Relaxed crystal structures

Zr3Co4Sn3 (Imm2), relaxed in r2SCAN+rVV10:
{"group": "Imm2", "cell": {"a": 4.327, "b": 13.01, "c": 6.189}, "sites": [["Co", "2a", 0, 0, 0.0076], ["Co", "2a", 0, 0, 0.5], ["Co", "4d", 0, 0.34, 0.5028], ["Zr", "4d", 0, 0.1717, 0.2597], ["Zr", "2b", 0, 0.5, 0.2375], ["Sn", "4d", 0, 0.1683, 0.7501], ["Sn", "2b", 0, 0.5, 0.7578]]}

Zr2TiCl6 (Cm), relaxed in r2SCAN+rVV10:
{"group": "Cm", "cell": {"a": 5.809, "b": 10.061, "c": 6.675, "beta": 106.85}, "sites": [["Ti", "2a", 0, 0, 0], ["Zr", "4b", 0.0002, 0.3333, 0], ["Cl", "2a", 0.411, 0, 0.261], ["Cl", "2a", 0.2375, 0, 0.7395], ["Cl", "4b", 0.925, 0.1621, 0.261], ["Cl", "4b", 0.751, 0.1621, 0.7389]]}

ZrFeCoAl (F-43m), relaxed in r2SCAN:
{"group": "F-43m", "cell": {"a": 6.099}, "sites": [["Zr", "4a", 0, 0, 0], ["Al", "4b", 0.5, 0.5, 0.5], ["Co", "4c", 0.25, 0.25, 0.25], ["Fe", "4d", 0.75, 0.75, 0.75]]}
